Relaxed surfaces of Sb4I8Al2Mg (P-3m1)

Miller indices refer to the conventional cell with roughly a = 8.3 Å, c = 18.7 Å. A slab's termination, or an adsorbate's site, needn't be the most stable one. Unless it was free, the lattice is the bulk crystal's, which may come from another functional.

A (0001) slab (4 Al, 16 I, 2 Mg and 8 Sb atoms), relaxed in r2SCAN+rVV10:
30
Lattice="8.1796 0 0 -4.0898 7.0837 0 0 0 30.0978" pbc="T T F"
I 2.044 1.18 7.177
I 6.136 1.18 7.177
I 4.09 4.724 7.177
I 0 4.722 7.263
Al 4.09 2.361 8.252
Mg 0 0 8.98
Al 0 4.722 9.728
I 4.09 2.361 10.725
I 0 2.353 10.793
I -2.052 5.907 10.793
I 2.052 5.907 10.793
Sb 2.047 1.182 14.245
Sb 6.133 1.182 14.245
Sb 0 4.722 14.243
Sb 4.09 4.721 14.245
Sb 0 2.363 15.853
Sb 4.09 2.361 15.855
Sb -2.043 5.902 15.853
Sb 2.043 5.902 15.853
I 2.038 1.177 19.305
I 6.142 1.177 19.305
I 4.09 4.73 19.305
I 0 4.722 19.373
Al 4.09 2.361 20.369
Mg 0 0 21.118
Al 0 4.722 21.846
I 4.09 2.361 22.835
I 0 2.36 22.92
I -2.046 5.904 22.92
I 2.046 5.904 22.92
